Relaxed structures: amorphous SiO2/HfO2 with an oxide layer of 75% Ho and 25% Y

Each slab has the added oxide between SiO2 below and HfO2 above. Learned potentials melted, quenched and relaxed it. DFT then relaxed only its middle, for up to 12 steps.

A slab (Hf24Ho6O108Si24Y2), relaxed in r2SCAN:
164
Lattice="10.5 0 0 0 10.5 0 0 0 29" pbc="T T F"
O 0.076 7.246 5.027
O 2.615 6.814 5.203
O 3.907 4.44 5.608
O 7.717 6.801 5.557
O 5.443 2.107 5.694
O 6.523 4.466 5.745
O 1.752 9.341 5.669
O 5.176 6.732 5.846
Si 1.427 7.761 5.779
O 3.986 0.092 5.854
Si 3.738 6.014 6.036
Si 9.23 7.217 5.957
O 6.92 10.473 6.04
O 9.103 8.836 6.142
Si 5.208 3.607 6.171
Si 6.545 5.991 6.313
Si 5.449 0.635 6.373
Si 2.524 10.424 6.601
O 1.488 1.186 6.827
Si 8.323 10.082 6.81
O 9.348 0.839 7.012
O 10.342 3.313 7.041
O 9.539 5.99 7.001
O 1.266 7.563 7.396
Si 0.108 1.765 7.521
O 3.376 6.123 7.621
O 5.057 3.62 7.787
Si 10.142 4.735 7.821
O 5.37 0.556 7.993
O 6.45 5.825 7.963
O 2.964 9.984 8.12
O 7.96 9.428 8.237
O 1.083 5.178 8.432
Si 2.001 6.512 8.392
Si 5.653 4.68 8.851
Si 4.172 0.146 8.998
O 0.234 1.775 9.146
O 9.242 4.536 9.119
O 6.811 3.585 9.369
O 2.43 7.304 9.742
O 4.605 9.168 9.688
Si 7.934 9.727 9.837
Si 8.166 3.928 10.105
O 4.879 5.246 10.085
O 3.75 1.097 10.242
O 9.401 10.368 10.241
Si 9.987 1.38 10.544
Si 3.579 8.193 10.525
O 6.961 0.342 10.577
O 7.636 8.323 10.597
O 8.863 2.577 10.837
O 2.688 9.431 11.275
O 7.804 4.868 11.359
Si 3.588 0.302 11.688
O 4.219 7.432 11.744
O 0.333 1.186 11.885
Ho 5.66 5.898 11.964
Si 6.652 0.326 12.204
O 9.659 8.028 12.166
Si 8.076 8.192 12.191
O 5.057 0.04 12.28
Ho 0.727 9.329 12.389
O 2.668 0.862 12.84
O 7.562 9.637 12.877
Y 8.123 3.514 13.021
O 7.16 7.165 13.022
O 7.033 1.592 13.15
O 6.237 4.401 13.549
Hf 1.259 1.797 13.945
O 1.583 7.813 13.925
O 4.217 5.776 14.004
O 10.083 2.897 14.229
O 0.25 10.367 14.203
O 9.268 5.273 14.35
O 4.8 8.651 14.341
O 2.513 3.257 14.422
Si 5.415 4.983 14.797
Hf 3.24 7.367 14.808
O 9.18 8.295 14.908
O 4.514 1.008 15.109
Ho 6.998 8.07 15.234
Si 9.438 3.963 15.304
Ho 0.111 6.702 15.343
Si 9.866 9.699 15.368
Si 4.577 9.886 15.427
Y 6.845 1.421 15.62
O 7.997 3.295 15.573
O 1.767 1.312 15.848
O 6.041 6.147 15.769
O 8.711 0.213 15.854
O 5.1 3.785 15.873
Hf 3.4 2.53 16.023
O 2.147 6.163 16.025
O 6.06 9.853 16.069
O 3.273 9.205 16.162
O 10.24 4.544 16.568
O 0.155 9.28 16.74
O 7.812 8.549 17.505
Ho 1.947 10.443 17.579
O 3.779 1.207 17.708
O 7.374 1.166 17.816
O 3.223 3.771 17.836
Ho 5.511 5.193 17.835
O 3.823 6.559 17.944
O 0.272 6.656 17.866
O 0.056 1.047 18.001
Hf 2.064 5.455 17.982
Hf 8.876 10.3 17.988
O 7.551 5.934 18.075
Hf 9.352 5.114 18.412
O 0.727 4.13 18.946
O 5.666 3.402 19.002
O 8.765 3.434 19.233
O 5.643 8.752 19.234
O 2.141 8.86 19.174
Hf 7.369 7.664 19.267
Hf 3.941 2.238 19.352
Hf 7.168 2.163 19.503
Hf 0.14 2.298 19.507
Hf 0.433 7.813 19.548
Hf 4.005 7.767 19.522
O 9.256 8.91 19.497
O 2.043 1.439 19.852
O 2.057 6.339 19.902
O 5.561 6.31 19.919
O 8.955 1.011 19.972
O 5.477 1.089 20.021
O 9.231 6.365 19.991
O 0.315 2.283 21.609
O 3.806 2.282 21.608
O 7.312 2.278 21.606
O 0.318 7.53 21.59
O 3.801 7.53 21.591
O 7.312 7.524 21.588
O 0.314 5 21.802
O 3.813 5.001 21.802
O 7.313 4.996 21.792
O 0.316 10.254 21.792
O 3.812 10.255 21.792
O 7.314 10.251 21.785
Hf 2.064 0.874 22.089
Hf 5.564 0.868 22.084
Hf 9.065 0.868 22.085
Hf 2.063 6.118 22.08
Hf 5.564 6.112 22.076
Hf 9.063 6.111 22.075
Hf 0.313 3.531 23.196
Hf 3.813 3.531 23.195
Hf 7.313 3.529 23.192
Hf 0.315 8.778 23.176
Hf 3.812 8.779 23.177
Hf 7.314 8.777 23.171
O 5.562 7.484 23.542
O 9.065 7.481 23.543
O 2.062 2.235 23.571
O 5.564 2.233 23.562
O 9.063 2.231 23.564
O 2.063 4.68 23.615
O 5.567 4.677 23.614
O 9.06 4.676 23.613
O 2.062 7.485 23.555
O 2.064 9.928 23.608
O 5.566 9.924 23.603
O 9.062 9.921 23.601

A slab (Hf24Ho6O108Si24Y2), relaxed in r2SCAN:
164
Lattice="10.5 0 0 0 10.5 0 0 0 29" pbc="T T F"
O 3.287 2.171 5.242
O 3.533 9.895 5.186
O 1.272 0.677 5.275
O 3.229 7.18 5.536
O 9.991 2.781 5.629
Si 2.821 0.724 5.789
O 2.45 4.68 5.753
O 5.011 3.895 5.93
O 9.232 0.253 5.978
Si 0.002 1.269 6.036
O 7.404 2.807 6.086
Si 3.462 3.5 6.149
Si 3.416 8.642 6.217
Si 2.376 6.126 6.447
Si 8.826 3.444 6.557
O 0.836 6.633 6.609
O 8.62 5.064 6.656
Si 6.089 3.212 6.933
O 1.993 8.897 7.013
O 7.237 9.408 7.104
O 4.726 8.61 7.15
O 6.768 6.92 7.35
Si 8.752 9.887 7.278
O 3.221 0.674 7.396
Si 0.744 7.982 7.539
O 9.786 8.64 7.45
O 0.48 1.343 7.596
O 3.233 3.182 7.748
O 5.498 1.942 7.756
Si 7.53 5.58 7.772
Si 6.188 8.374 7.768
O 6.457 4.384 7.985
O 3.021 6.167 7.962
O 9.069 2.975 8.099
Si 3.953 1.817 8.297
O 8.807 0.345 8.597
Si 9.789 1.639 8.656
O 8.405 5.867 9.09
O 1.051 7.436 9.088
O 6.139 8.61 9.326
Si 2.292 6.304 9.433
O 3.922 1.56 9.889
O 1.66 4.98 10.037
O 10.224 1.988 10.165
O 0.244 9.96 10.626
Si 8.24 6.086 10.679
O 3.059 7.082 10.65
O 8.389 7.679 11.017
O 6.773 5.52 11.061
Ho 0.053 7.963 11.14
Ho 6.698 9.2 11.21
Si 10.056 0.717 11.32
O 5.284 3.308 11.263
Si 4.514 1.851 11.416
Ho 0.497 3.835 11.39
O 9.498 5.368 11.393
O 8.477 0.496 11.56
O 5.696 0.783 11.843
Si 5.743 4.675 11.95
Si 3.895 7.113 12.094
O 5.05 8.19 12.081
O 4.487 5.596 12.36
O 0.259 1.533 12.518
O 3.348 1.945 12.509
O 0.506 8.53 13.058
Ho 7.291 1.026 13.315
O 6.608 4.225 13.297
O 2.834 7.351 13.321
O 0.93 4.201 13.413
O 7.489 9.373 13.479
O 7.833 6.646 13.938
Si 1.749 8.361 14.036
Y 1.873 1.466 14.071
Si 7.577 5.089 14.324
O 2.491 9.784 14.38
O 8.907 4.176 14.486
Si 7.471 8.168 14.566
Si 0.055 3.941 14.737
O 5.992 1.175 14.979
O 5.91 8.058 15.045
O 0.337 2.467 15.255
O 1.068 7.691 15.393
Ho 4.482 10.022 15.458
O 6.718 5.011 15.711
O 3.406 1.491 15.932
Ho 5.241 2.989 15.932
O 0.352 5.109 15.865
O 8.376 8.459 15.856
O 4.014 4.938 16.174
Hf 5.141 6.599 16.268
O 3.734 8.065 16.257
Si 0.616 6.583 16.434
O 9.824 6.822 17.482
O 6.889 2.866 17.55
O 1.787 6.527 17.602
O 6.843 6.843 17.581
Y 8.187 4.787 17.73
O 4.37 10.144 17.747
O 7.033 10.218 17.746
O 1.841 3.137 17.831
O 1.852 10.073 17.803
O 4.34 3.032 17.905
O 9.489 3.001 17.885
Hf 8.241 8.558 17.878
O 9.549 10.21 17.867
Hf 2.933 1.36 18.035
Hf 3.065 4.745 18.134
Hf 3.053 8.438 18.138
Hf 8.27 1.358 18.24
O 4.31 6.573 18.159
Hf 0.391 3.144 19.328
Hf 0.419 10.085 19.341
Hf 5.684 3.097 19.401
O 6.752 4.861 19.372
Hf 0.348 6.593 19.413
Hf 5.673 10.158 19.351
O 1.47 1.358 19.529
Hf 5.825 6.687 19.458
O 1.533 8.275 19.547
O 6.847 8.433 19.538
O 1.538 4.924 19.561
O 6.827 1.389 19.692
O 9.494 4.972 19.718
O 9.481 8.296 19.708
O 4.234 1.317 19.763
O 4.229 4.707 19.835
O 4.292 8.475 19.797
O 9.49 1.347 19.867
O 0.139 3.106 21.486
O 5.387 3.111 21.469
O 0.139 6.608 21.486
O 5.388 6.613 21.465
O 0.137 10.104 21.483
O 5.386 10.114 21.469
O 2.861 3.111 21.667
O 8.113 3.114 21.674
O 2.858 6.611 21.663
O 8.115 6.616 21.675
O 2.859 10.108 21.664
O 8.111 10.117 21.676
Hf 3.977 4.863 21.95
Hf 3.977 8.361 21.948
Hf 3.978 1.36 21.95
Hf 9.229 1.364 21.97
Hf 9.23 4.864 21.97
Hf 9.229 8.366 21.968
Hf 1.399 3.107 23.065
Hf 6.639 3.115 23.057
Hf 1.397 6.609 23.065
Hf 6.639 6.615 23.054
Hf 1.397 10.106 23.063
Hf 6.638 10.116 23.058
O 0.107 1.357 23.439
O 5.348 1.367 23.426
O 0.102 4.856 23.443
O 5.346 4.868 23.424
O 0.102 8.364 23.442
O 5.347 8.365 23.422
O 2.549 1.357 23.482
O 7.79 1.367 23.492
O 2.545 4.862 23.482
O 7.787 4.865 23.487
O 2.546 8.355 23.482
O 7.787 8.367 23.488

A slab (Hf24Ho6O108Si24Y2), relaxed in r2SCAN:
164
Lattice="10.5 0 0 0 10.5 0 0 0 29" pbc="T T F"
O 6.418 1.572 5.141
O 4.098 6.416 5.142
O 6.151 4.342 5.166
O 1.29 6.825 5.186
O 8.534 3.008 5.314
O 9.166 7.465 5.286
O 7.341 9.453 5.447
O 0.769 2.7 5.712
Si 6.956 3.012 5.71
O 6.619 6.899 5.718
O 4.811 10.078 5.706
O 10.021 4.987 5.775
Si 5.498 5.743 5.774
Si 6.309 0.128 5.9
Si 10.364 6.546 5.916
Si 2.75 7.057 5.881
Si 7.791 7.989 6
Si 9.867 3.431 6.121
O 2.774 8.665 6.112
O 2.642 0.963 6.17
Si 3.431 10.082 6.534
Si 2.055 2.389 6.669
O 3.116 3.634 6.689
O 6.863 2.955 7.343
O 5.06 5.32 7.28
O 2.64 6.227 7.275
O 6.517 0.387 7.485
O 10.346 6.828 7.527
Si 3.524 4.917 7.633
O 8.091 8.083 7.608
O 9.66 3.035 7.696
O 3.594 10.123 8.141
O 1.585 2.335 8.227
Si 6.589 1.735 8.37
Si 9.029 7.041 8.447
O 8.13 5.674 8.621
O 4.991 1.813 8.914
Si 0.283 3.024 8.889
O 3.662 4.367 9.123
O 0.786 4.546 9.325
Si 4.132 0.523 9.395
O 7.492 1.42 9.631
O 9.541 7.718 9.822
Si 7.186 5.559 10.005
O 5.532 6.109 10.127
O 10.328 2.217 10.188
O 5.049 10 10.273
O 2.916 0.886 10.402
O 7.037 4.058 10.504
Si 4.207 5.06 10.452
Si 1.337 4.971 10.814
O 2.809 5.857 10.863
O 7.992 6.396 11.233
Si 9.581 7.095 11.332
Ho 4.275 8.248 11.276
Ho 6.885 0.347 11.367
O 0.232 5.966 11.41
O 1.455 3.6 11.647
O 4.673 4.024 11.559
Si 0.317 2.38 11.757
Si 2.501 0.317 11.888
Si 6.239 3.744 11.934
O 2.383 9.16 11.921
O 6.306 8.545 12.014
O 1.045 0.975 12.197
O 6.446 2.248 12.399
O 9.693 7.984 12.623
O 9.597 2.779 12.651
O 4.708 6.668 12.832
O 3.605 0.6 13.028
O 8.109 0.253 13.07
O 6.768 4.803 13.053
Hf 6.735 6.921 13.057
O 2.74 4.968 13.618
Si 3.696 6.216 14.036
Ho 8.067 2.497 14.059
Ho 1.033 8.648 14.112
O 2.855 7.498 14.488
O 1.586 2.526 14.628
Si 2.615 3.739 14.7
O 6.896 7.796 14.773
Hf 7.755 9.887 14.777
O 4.118 3.072 14.855
Y 3.869 0.832 15.099
O 5.944 0.363 15.168
O 9.586 8.842 15.159
O 9.203 3.924 15.313
O 4.536 5.795 15.355
O 8.569 1.05 15.587
O 0.815 7.217 15.947
O 2.036 10.004 15.933
O 6.729 3.284 16.081
O 2.329 4.429 16.176
Ho 0.363 3.079 16.394
Si 9.874 7.788 16.379
Hf 4.903 4.046 16.494
O 8.653 6.736 16.577
Ho 2.844 6.683 16.849
O 7.394 9.492 16.831
Hf 8.216 4.548 16.913
Hf 6.719 7.697 17.011
Y 7.097 1.178 17.199
O 6.348 5.542 17.228
O 4.724 2.086 17.486
O 4.784 8.124 17.48
O 10.221 4.84 17.615
O 10.124 8.757 17.706
O 0.591 1.378 17.799
Hf 1.38 9.987 17.829
O 8.672 2.68 17.878
O 4.097 5.07 18.089
O 2.378 8.184 18.479
O 2.975 0.17 18.896
O 7.51 7.754 18.858
O 8.218 0.265 19.09
O 7.813 4.931 19.094
Hf 9.697 1.637 19.305
Hf 5.748 5.293 19.265
Hf 4.112 8.758 19.284
Hf 4.291 1.616 19.392
Hf 9.706 5.24 19.471
Hf 9.001 8.879 19.456
O 5.339 0.011 19.79
O 5.356 3.387 19.894
O 5.125 7.064 19.947
O 10.259 7.094 19.915
O 0.156 10.337 19.861
O 0.018 3.445 19.968
O 4.024 1.744 21.549
O 4.024 5.246 21.549
O 4.024 8.744 21.549
O 9.274 1.744 21.552
O 9.274 5.245 21.551
O 9.274 8.742 21.551
O 6.553 1.743 21.747
O 1.302 5.241 21.749
O 6.553 5.242 21.746
O 1.302 8.741 21.748
O 6.552 8.743 21.745
O 1.301 1.741 21.751
Hf 0.19 3.49 22.037
Hf 5.441 3.494 22.032
Hf 0.189 6.99 22.036
Hf 5.44 6.993 22.031
Hf 0.191 10.489 22.036
Hf 5.441 10.494 22.033
Hf 2.777 1.74 23.136
Hf 8.026 1.742 23.137
Hf 2.777 5.24 23.136
Hf 8.027 5.242 23.136
Hf 2.778 8.739 23.135
Hf 8.025 8.742 23.135
O 4.072 3.493 23.504
O 9.322 3.494 23.51
O 4.074 6.993 23.507
O 9.323 6.993 23.511
O 4.074 10.492 23.505
O 9.323 10.491 23.509
O 1.632 3.491 23.564
O 6.881 3.494 23.56
O 1.633 6.99 23.561
O 6.882 6.993 23.558
O 1.632 10.489 23.561
O 6.881 10.493 23.558

A slab (Hf24Ho6O108Si24Y2), relaxed in r2SCAN:
164
Lattice="10.5 0 0 0 10.5 0 0 0 29" pbc="T T F"
O 2.559 4.74 5.131
O 4.433 6.752 5.145
O 5.259 4.156 5.2
O 10.474 4.151 5.468
Si 4.066 5.213 5.579
O 2.59 8.597 5.577
O 5.133 9.379 5.641
O 5.955 1.586 5.685
O 7.864 3.404 5.878
O 10.284 9.016 5.856
Si 4.122 8.143 5.984
Si 6.244 3.152 6.065
Si 1.242 4.993 6.082
O 0.971 6.608 6.114
O 7.634 10.082 6.142
Si 6.064 0.06 6.299
Si 1.165 8.214 6.285
Si 9.262 3.897 6.543
Si 8.955 9.348 6.781
O 3.843 5.244 7.178
O 9.126 5.378 7.185
O 8.441 7.936 7.355
O 5.896 3.523 7.611
O 1.379 4.453 7.634
O 4.256 7.725 7.582
O 5.434 0.229 7.799
O 9.848 2.943 7.757
O 1.408 8.662 7.818
O 6.817 6.023 7.958
Si 8.358 6.497 8.035
O 9.446 10.3 7.995
Si 3.867 6.323 8.371
Si 0.545 3.571 8.731
Si 6.134 4.733 8.672
O 2.589 6.794 9.244
Si 5.884 0.526 9.291
Si 1.935 8.291 9.294
O 4.854 5.496 9.362
O 7.489 0.59 9.464
O 8.97 6.538 9.489
Si 8.89 10.259 9.539
O 4.99 1.843 9.637
O 0.976 2.285 9.595
O 6.999 4.081 9.871
O 0.199 4.606 10.009
O 2.915 9.354 10.04
O 0.567 8.29 10.107
O 8.593 8.844 10.371
O 5.492 9.858 10.368
O 9.999 0.386 10.477
Si 9.679 7.594 10.471
Si 10.437 1.895 10.833
O 8.943 2.633 10.872
Si 4.792 2.134 11.219
Si 7.514 3.309 11.206
Si 4.033 9.716 11.159
Si 0.355 5.14 11.576
O 3.925 0.807 11.738
O 6.392 2.148 11.666
O 4.004 3.415 11.693
O 10.136 6.643 11.694
O 1.919 5.034 11.919
O 0.635 1.954 12.231
O 7.57 4.329 12.439
O 4.315 8.772 12.377
Si 3.194 4.422 12.751
O 10.091 4.421 12.804
Ho 6.701 9.988 12.79
O 4.078 5.634 13.23
Si 8.682 4.681 13.602
O 8.732 10.038 13.615
Ho 10.222 1.091 13.949
O 2.799 3.465 14.025
O 5.615 0.668 14.057
Ho 3.499 1.284 14.159
O 8.429 6.096 14.236
Ho 4.548 7.456 14.244
O 6.498 8.478 14.238
O 1.572 0.288 14.331
O 8.655 3.41 14.661
Ho 8.704 8.131 14.883
O 3.887 9.242 15.273
Y 2.318 4.739 15.974
O 0.508 5.721 15.986
Y 5.819 10.073 15.993
O 10.157 1.903 16.073
Si 8.683 2.667 16.109
O 3.648 6.481 16.09
O 0.079 8.437 16.081
Ho 1.982 9.655 16.102
O 3.696 1.284 16.24
O 7.416 1.67 16.256
O 7.646 8.503 16.685
Hf 0.356 6.992 17.484
O 8.713 3.431 17.556
O 1.992 3.069 17.729
O 2.109 8.258 17.827
O 5.298 8.412 17.837
O 1.782 0.43 17.945
O 5.554 0.526 18.025
O 5.41 3.046 17.988
O 2.052 5.728 18.028
O 5.564 5.841 17.993
O 8.937 6.271 17.969
Hf 3.77 7.024 18.148
Hf 7.094 7.221 18.131
O 8.966 0.768 18.194
Hf 0.254 1.813 18.18
Hf 3.736 1.855 18.173
Hf 7.129 1.919 18.359
O 10.496 8.621 19.177
Hf 8.955 4.745 19.427
O 0.088 3.325 19.479
Hf 1.901 4.424 19.524
Hf 5.447 4.477 19.497
O 7.282 8.645 19.534
Hf 1.87 9.564 19.5
Hf 5.367 9.673 19.528
Hf 8.967 9.835 19.572
O 3.638 3.342 19.696
O 7.29 3.422 19.699
O 3.674 0.58 19.845
O 3.66 8.541 19.755
O 0.207 5.807 19.938
O 3.76 5.857 19.92
O 7.235 5.927 19.943
O 0.27 0.597 19.979
O 7.141 0.639 20.003
O 1.951 4.72 21.606
O 5.453 4.721 21.607
O 8.954 4.72 21.605
O 1.953 9.969 21.608
O 5.451 9.97 21.608
O 8.954 9.97 21.608
O 1.953 1.995 21.8
O 5.453 1.996 21.802
O 8.95 1.996 21.8
O 1.952 7.247 21.798
O 5.452 7.247 21.801
O 8.952 7.246 21.8
Hf 0.201 0.88 22.09
Hf 3.702 0.88 22.091
Hf 7.201 0.881 22.091
Hf 0.201 6.131 22.088
Hf 3.701 6.131 22.089
Hf 7.201 6.131 22.089
Hf 1.953 3.466 23.189
Hf 5.453 3.467 23.19
Hf 8.952 3.467 23.189
Hf 1.952 8.716 23.19
Hf 5.453 8.717 23.191
Hf 8.953 8.716 23.191
O 0.201 2.319 23.613
O 3.702 2.32 23.616
O 7.201 2.319 23.618
O 0.201 4.761 23.563
O 3.701 4.761 23.563
O 7.204 4.76 23.562
O 0.202 7.568 23.614
O 3.701 7.569 23.615
O 7.203 7.568 23.617
O 0.203 10.011 23.565
O 3.702 10.01 23.566
O 7.202 10.009 23.565

A slab (Hf24Ho6O108Si24Y2), relaxed in r2SCAN:
164
Lattice="10.5 0 0 0 10.5 0 0 0 29" pbc="T T F"
O 8.712 0.802 5.188
O 0.924 1.578 5.303
O 3.072 6.178 5.344
O 3.571 0.845 5.355
O 9.361 3.34 5.43
O 2.744 3.464 5.444
O 8.337 8.736 5.63
O 6.132 10.405 5.587
Si 9.87 1.815 5.768
O 0.664 5.128 5.752
O 8.807 6.131 5.84
O 4.128 8.732 5.814
Si 2.43 1.911 5.872
Si 7.721 10.218 5.932
Si 2.249 4.91 5.992
Si 4.583 10.281 6.113
Si 9.651 4.77 6.174
Si 3.612 7.319 6.4
Si 8.448 7.494 6.67
O 4.711 6.505 7.279
O 9.931 1.533 7.372
O 7.008 7.413 7.364
O 2.352 7.602 7.41
O 2.51 1.845 7.499
O 7.852 10.403 7.544
O 2.392 4.998 7.617
O 4.439 0.126 7.716
O 9.295 4.494 7.747
O 9.434 7.773 7.948
O 7.606 2.42 8.04
O 6.715 4.896 8.128
Si 6.062 6.389 8.139
Si 8.604 1.15 8.225
Si 2.115 6.365 8.449
Si 3.667 1.329 8.518
Si 7.96 3.932 8.499
O 4.771 2.489 8.894
O 0.672 6.26 9.092
Si 9.898 7.18 9.326
O 5.701 6.916 9.643
O 8.885 0.867 9.789
O 3.1 6.492 9.761
O 3.019 0.704 9.891
O 8.693 6.309 9.899
O 8.205 3.822 10.094
O 10.252 8.394 10.316
Si 4.592 3.117 10.435
Si 4.504 6.25 10.52
O 0.711 1.713 10.573
O 4.895 4.693 10.553
O 3 3.046 10.869
Si 2.25 1.622 11.009
Si 8.66 5.095 10.976
Si 9.784 1.222 11.11
O 5.472 2.28 11.458
O 10.011 5.006 11.797
Si 9.791 8.744 11.803
O 7.394 5.561 11.919
O 9.849 10.329 11.973
O 9.092 2.24 12.112
O 4.456 6.867 12.065
O 8.325 8.117 12.158
O 2.274 1.118 12.572
Ho 7.123 1.754 12.623
O 0.367 8.091 12.827
Si 7.757 6.787 12.89
Si 4.828 6.918 13.643
O 1.779 3.475 13.774
Ho 0.198 4.923 13.762
O 6.441 7.142 13.815
O 7.45 10.495 13.836
Si 2.372 2.014 13.956
O 8.819 6.26 13.975
O 7.06 3.276 14.092
O 3.951 1.775 14.429
O 4.345 5.524 14.424
Si 0.604 8.172 14.415
O 4.075 7.967 14.663
O 1.214 6.665 14.772
O 1.705 9.16 14.944
Y 5.179 3.477 15.045
O 9.678 8.548 15.181
O 1.753 1.28 15.302
Hf 8.359 10.144 15.41
Ho 3.389 10.204 15.514
Hf 3.035 6.392 15.84
O 9.317 1.333 15.891
Ho 8.201 3.164 15.908
O 9.743 4.835 15.938
O 6.31 1.698 16.042
Y 8.182 6.732 15.969
O 6.748 4.891 16.279
O 2.192 4.681 16.396
O 7.172 8.849 16.397
Ho 0.667 1.291 17.147
O 1.904 7.056 17.444
O 2.106 9.958 17.448
Hf 0.601 5.158 17.518
O 4.4 6.469 17.509
O 4.741 3.391 17.627
O 4.671 10.289 17.571
O 9.785 6.907 17.73
O 9.912 10.032 17.74
Hf 5.856 1.626 17.905
O 10.412 3.285 17.954
O 6.982 6.874 18.008
Hf 5.988 5.045 18.14
Hf 0.765 8.55 18.137
O 7.445 2.915 18.156
Hf 6.191 8.798 18.199
O 7.136 0.163 18.482
O 2.132 1.477 18.979
O 2.066 5.156 19.149
Hf 3.291 10.339 19.207
Ho 3.22 3.315 19.289
Hf 3.289 6.747 19.273
Hf 8.955 3.417 19.387
Hf 8.547 6.766 19.412
Hf 8.815 10.198 19.419
O 7.51 4.998 19.524
O 2.181 8.546 19.582
O 4.702 1.459 19.743
O 4.732 8.508 19.664
O 7.549 8.565 19.681
O 9.642 1.522 19.836
O 4.681 5.165 19.803
O 9.988 5.164 19.772
O 10.045 8.508 19.839
O 3.536 3.292 21.466
O 8.791 3.31 21.466
O 3.542 6.781 21.472
O 8.794 6.81 21.465
O 3.535 10.305 21.476
O 8.788 10.299 21.474
O 0.813 3.304 21.668
O 6.065 3.301 21.654
O 0.821 6.804 21.665
O 6.067 6.798 21.655
O 0.814 10.301 21.68
O 6.06 10.302 21.67
Hf 4.944 1.553 21.956
Hf 10.202 1.553 21.959
Hf 4.945 5.048 21.95
Hf 10.201 5.056 21.951
Hf 4.953 8.547 21.954
Hf 10.201 8.551 21.963
Hf 7.529 3.306 23.046
Hf 7.535 6.801 23.047
Hf 2.285 3.299 23.055
Hf 2.284 6.795 23.057
Hf 2.286 10.299 23.064
Hf 7.532 10.303 23.054
O 3.575 1.552 23.432
O 8.821 1.56 23.42
O 3.575 5.039 23.426
O 8.822 5.06 23.417
O 3.577 8.543 23.42
O 8.825 8.552 23.43
O 1.134 1.554 23.489
O 6.382 1.558 23.479
O 1.132 5.054 23.484
O 6.38 5.052 23.476
O 1.136 8.546 23.494
O 6.386 8.549 23.478

A slab (Hf24Ho6O108Si24Y2), relaxed in r2SCAN:
164
Lattice="10.5 0 0 0 10.5 0 0 0 29" pbc="T T F"
O 4.519 5.859 5.159
O 6.736 7.377 5.298
O 4.384 8.617 5.26
O 4.951 3.143 5.493
O 8.844 5.83 5.636
O 5.227 0.574 5.695
Si 5.155 7.275 5.681
O 8.979 3.137 5.835
O 2.621 10.382 5.947
O 0.638 4.596 6.092
Si 4.517 4.554 6.15
Si 8.043 7.101 6.232
Si 4.161 9.939 6.167
O 8.569 0.456 6.341
O 9.036 8.365 6.294
O 1.422 2.11 6.402
Si 9.541 4.578 6.351
Si 5.426 1.963 6.51
O 3.075 4.313 6.843
Si 8.461 1.982 6.857
Si 1.598 0.597 6.983
Si 1.624 3.633 6.957
O 6.899 2.22 7.076
Si 9.264 9.726 7.131
O 0.322 10.137 7.176
O 5.689 4.797 7.256
O 5.017 7.252 7.308
O 7.51 6.721 7.73
O 4.37 9.854 7.806
O 4.508 1.939 7.864
O 9.303 4.631 7.985
Si 6.006 6.187 8.029
O 9.339 2.092 8.238
O 2.257 0.732 8.461
O 1.1 3.578 8.51
Si 3.866 0.668 8.648
O 8.564 9.489 8.598
Si 10.008 3.449 8.87
O 5.795 6.004 9.606
O 4.445 0.596 10.136
Si 8.158 9.105 10.097
O 6.619 8.496 10.25
O 9.643 3.809 10.385
O 9.073 7.881 10.673
Si 6.068 7.082 10.797
O 8.377 10.38 11.043
O 4.715 6.988 11.641
Si 4.323 0.998 11.739
O 7.264 6.294 11.659
O 2.723 8.656 11.722
O 0.407 9.88 11.692
O 10.045 1.756 11.795
O 2.658 0.878 11.903
Si 9.749 3.306 11.939
O 4.962 2.472 11.964
O 2.098 6.156 11.977
Si 9.576 0.246 12.1
Si 8.663 7.155 12.054
Ho 6.339 4.084 12.182
Si 1.928 9.975 12.223
Si 3.267 7.266 12.351
O 9.885 6.233 12.538
O 0.597 3.989 12.609
O 8.405 3.676 12.751
O 4.9 10.436 12.801
Si 0.865 5.579 12.866
O 8.15 8.17 13.185
O 9.127 0.087 13.601
O 5.606 4.787 13.936
O 3.5 7.228 13.936
O 1.849 9.797 13.855
O 1.163 5.734 14.434
O 0.562 1.663 14.846
Si 8.196 8.132 14.852
Ho 5.012 10.348 14.918
O 6.556 1.382 14.98
Si 1.581 0.437 15.06
O 7.188 6.883 15.196
O 9.683 7.574 15.206
O 3.07 1.125 15.269
Ho 1.787 3.454 15.313
Ho 8.674 1.028 15.39
Ho 5.564 3.171 15.438
Ho 8.998 5.395 15.418
Y 1.655 7.866 15.37
Y 5.066 6.398 15.456
O 7.54 9.423 15.624
O 3.719 4.378 15.916
O 7.367 4.083 16.015
O 3.744 8.781 15.976
O 0.712 9.862 15.959
O 10.46 4.021 16.085
O 5.417 0.143 17.465
O 8.964 0.305 17.505
O 1.956 2.882 17.633
O 5.433 5.485 17.59
O 8.957 5.532 17.629
O 1.73 8.028 17.604
O 5.452 2.944 17.691
O 1.907 5.387 17.728
O 5.614 8.104 17.683
O 8.971 8.297 17.819
O 2.054 0.07 17.902
O 8.918 2.968 17.921
Hf 7.219 9.431 17.915
Hf 3.662 4.283 18.034
Hf 3.756 9.446 17.951
Hf 0.203 9.551 18.008
Hf 0.177 4.212 18.105
Hf 7.235 4.229 18.067
Hf 5.463 1.552 19.214
Hf 1.901 6.813 19.238
Hf 5.482 6.833 19.241
O 7.189 0.41 19.347
Hf 2.017 1.563 19.261
Hf 8.932 1.55 19.287
Hf 8.955 6.891 19.254
O 0.165 0.466 19.457
O 3.825 0.452 19.504
O 0.151 5.718 19.523
O 3.716 5.726 19.463
O 7.213 5.717 19.471
O 3.687 8.221 19.59
O 0.28 2.949 19.724
O 7.134 2.949 19.725
O 3.691 2.977 19.664
O 0.244 8.251 19.695
O 7.198 8.253 19.681
O 1.964 1.834 21.379
O 5.456 1.832 21.38
O 8.951 1.832 21.381
O 1.961 7.09 21.354
O 5.454 7.085 21.358
O 8.953 7.087 21.355
O 1.961 4.361 21.564
O 5.456 4.358 21.574
O 8.957 4.358 21.57
O 1.963 9.617 21.552
O 5.466 9.615 21.555
O 8.961 9.616 21.553
Hf 0.211 8.501 21.832
Hf 3.712 8.498 21.834
Hf 7.211 8.497 21.837
Hf 0.209 3.246 21.862
Hf 3.708 3.243 21.866
Hf 7.206 3.244 21.867
Hf 1.96 5.839 22.943
Hf 8.958 5.838 22.945
Hf 1.964 0.576 22.956
Hf 5.463 0.576 22.959
Hf 8.961 0.576 22.958
Hf 5.456 5.839 22.95
O 0.21 1.872 23.331
O 3.71 1.87 23.341
O 7.206 1.872 23.342
O 0.208 7.13 23.304
O 3.706 7.13 23.311
O 7.206 7.131 23.313
O 0.21 4.691 23.379
O 3.705 4.688 23.387
O 7.208 4.691 23.385
O 0.213 9.928 23.37
O 3.714 9.927 23.37
O 7.215 9.927 23.376
